Relaxed structures: P63/mmc Re(10-11) on Fm-3m Cu(111)

5 cells of Re(10-11) on 13 of Cu(111), with [01-1-1] along [2-31]; the film is strained by +2.7% and +0.6% in the plane and −1.1% along its normal. The learned potential PET-MAD placed the film on the substrate, for up to three pairs of terminations. DFT then relaxed up to 6 Å on each side of the interface, with the rest of the substrate held and the rest of the film rigid, and the same atoms of each slab alone.

The interface (Cu78Re60), relaxed in r2SCAN+rVV10:
138
Lattice="-1.262 6.5574 0 -10.0957 -4.3716 0 0 0 35.84" pbc="T T F"
Cu -8.833 -3.648 6.538
Cu -10.095 -1.462 6.538
Cu -7.571 -1.462 6.538
Cu -5.047 -1.462 6.538
Cu -8.833 0.724 6.538
Cu -6.309 0.724 6.538
Cu -3.785 0.724 6.538
Cu -1.261 0.724 6.538
Cu -7.571 2.909 6.538
Cu -5.047 2.909 6.538
Cu -2.523 2.909 6.538
Cu -3.785 5.095 6.538
Cu -1.261 5.095 6.538
Cu -10.096 -2.92 8.566
Cu -7.572 -2.92 8.566
Cu -8.834 -0.734 8.566
Cu -6.31 -0.734 8.566
Cu -3.786 -0.734 8.566
Cu -10.096 1.452 8.566
Cu -7.572 1.452 8.566
Cu -5.048 1.452 8.566
Cu -2.524 1.452 8.566
Cu -6.31 3.638 8.566
Cu -3.786 3.638 8.566
Cu -1.262 3.638 8.566
Cu -2.524 5.824 8.566
Cu -10.091 -4.369 10.598
Cu -8.829 -2.184 10.598
Cu -6.305 -2.184 10.598
Cu -10.091 0.002 10.598
Cu -7.567 0.002 10.598
Cu -5.043 0.002 10.598
Cu -2.519 0.002 10.598
Cu -8.829 2.188 10.598
Cu -6.305 2.188 10.598
Cu -3.781 2.188 10.598
Cu -1.257 2.188 10.598
Cu -5.043 4.374 10.598
Cu -2.519 4.374 10.598
Cu -8.834 -3.657 12.639
Cu -7.565 -1.468 12.649
Cu -6.302 0.732 12.65
Cu -3.79 0.74 12.649
Cu -1.261 0.747 12.648
Cu -5.047 2.926 12.647
Cu -2.531 2.923 12.642
Cu -3.793 5.118 12.641
Cu -1.27 5.095 12.636
Cu -10.081 -1.451 12.66
Cu -5.045 -1.455 12.652
Cu -8.816 0.723 12.665
Cu -7.559 2.908 12.66
Cu -7.58 -2.969 14.673
Cu -10.068 -2.936 14.703
Cu -8.781 -0.761 14.739
Cu -6.304 -0.708 14.684
Cu -3.799 -0.69 14.707
Cu -10.119 1.382 14.669
Cu -7.525 1.453 14.742
Cu -5.05 1.517 14.706
Cu -2.54 1.475 14.696
Cu -1.269 3.604 14.683
Cu -6.291 3.668 14.726
Cu -3.798 3.696 14.692
Cu -2.532 5.851 14.675
Cu -6.398 -2.171 16.639
Cu -10.077 -0.242 16.744
Cu -5.094 0.142 16.72
Cu -8.915 1.997 16.669
Cu -1.217 2.053 16.743
Cu -3.77 2.316 16.745
Cu -2.495 4.406 16.705
Cu -2.521 0.032 16.753
Cu -5.059 4.531 16.847
Cu -1.276 6.486 16.78
Cu -8.803 -2.298 16.864
Cu -7.535 0.036 16.914
Cu -6.332 2.367 16.936
Re -5.496 -1.337 18.827
Re -3.772 0.847 18.847
Re -8.464 3.094 18.825
Re -10.295 0.973 18.872
Re -2.069 3.079 18.854
Re -9.979 -3.132 19.122
Re -4.687 3.331 19.135
Re -2.894 5.587 19.077
Re -8.216 -1.034 19.176
Re -6.415 1.119 19.186
Re -3.696 -1.06 20.814
Re -10.278 -1.022 20.778
Re -8.487 1.149 20.796
Re -1.937 1.145 20.798
Re -6.727 3.317 20.838
Re -8.174 -2.837 21.17
Re -6.388 -0.667 21.186
Re -4.628 1.537 21.187
Re -11.219 1.556 21.162
Re -2.88 3.743 21.163
Re -10.316 -2.828 22.901
Re -8.562 -0.66 22.903
Re -1.989 -0.641 22.91
Re -6.798 1.518 22.918
Re -5.021 3.715 22.918
Re -6.441 -2.444 23.271
Re -4.666 -0.257 23.27
Re -9.472 1.935 23.259
Re -2.898 1.942 23.268
Re -1.139 4.132 23.262
Re -8.552 -2.502 24.964
Re -6.785 -0.316 24.964
Re -5.019 1.87 24.964
Re -3.252 4.056 24.964
Re -1.485 6.242 24.964
Re -9.45 0.085 25.307
Re -2.888 0.085 25.307
Re -7.684 2.271 25.307
Re -1.121 2.271 25.307
Re -5.917 4.457 25.307
Re -6.803 -2.123 27.07
Re -5.036 0.063 27.07
Re -9.831 2.249 27.07
Re -3.269 2.249 27.07
Re -1.502 4.435 27.07
Re -9.508 -1.689 27.448
Re -7.741 0.497 27.448
Re -1.179 0.497 27.448
Re -5.974 2.683 27.448
Re -4.208 4.869 27.448
Re -5.03 -1.748 29.077
Re -9.825 0.437 29.077
Re -3.263 0.437 29.077
Re -8.059 2.623 29.077
Re -1.496 2.623 29.077
Re -9.443 -3.618 29.34
Re -7.676 -1.432 29.34
Re -5.91 0.754 29.34
Re -4.143 2.94 29.34
Re -2.376 5.125 29.34

The strained slab of P63/mmc Re(10-11) alone (Re60), relaxed in r2SCAN+rVV10:
60
Lattice="-1.262 6.5574 0 -10.0957 -4.3716 0 0 0 24" pbc="T T F"
Re -5.556 -1.305 6.74
Re -10.352 0.881 6.74
Re -3.789 0.881 6.74
Re -8.585 3.067 6.74
Re -2.023 3.067 6.74
Re -9.962 -3.178 7.062
Re -8.195 -0.992 7.062
Re -6.428 1.194 7.062
Re -4.662 3.379 7.062
Re -2.895 5.565 7.061
Re -10.268 -1.043 8.696
Re -3.706 -1.044 8.696
Re -8.501 1.142 8.696
Re -1.939 1.142 8.696
Re -6.734 3.328 8.696
Re -8.148 -2.835 9.041
Re -6.381 -0.649 9.041
Re -11.177 1.536 9.041
Re -4.614 1.536 9.041
Re -2.848 3.722 9.041
Re -10.333 -2.822 10.8
Re -8.567 -0.637 10.8
Re -2.005 -0.636 10.8
Re -6.8 1.549 10.8
Re -5.033 3.735 10.8
Re -6.443 -2.423 11.156
Re -4.676 -0.237 11.156
Re -9.472 1.949 11.156
Re -2.909 1.949 11.156
Re -1.143 4.135 11.156
Re -8.549 -2.489 12.854
Re -6.782 -0.303 12.854
Re -5.015 1.883 12.854
Re -3.249 4.069 12.854
Re -1.482 6.255 12.854
Re -9.447 0.098 13.197
Re -2.885 0.098 13.197
Re -7.68 2.284 13.197
Re -1.118 2.284 13.197
Re -5.914 4.47 13.197
Re -6.799 -2.11 14.96
Re -5.033 0.076 14.96
Re -9.828 2.262 14.96
Re -3.266 2.262 14.96
Re -1.499 4.448 14.96
Re -9.505 -1.676 15.337
Re -7.738 0.51 15.337
Re -1.176 0.51 15.337
Re -5.971 2.696 15.337
Re -4.205 4.882 15.337
Re -5.027 -1.735 16.967
Re -9.822 0.45 16.967
Re -3.26 0.45 16.967
Re -8.056 2.636 16.967
Re -1.493 2.636 16.967
Re -9.44 -3.605 17.23
Re -7.673 -1.419 17.23
Re -5.906 0.767 17.23
Re -4.14 2.953 17.23
Re -2.373 5.138 17.23
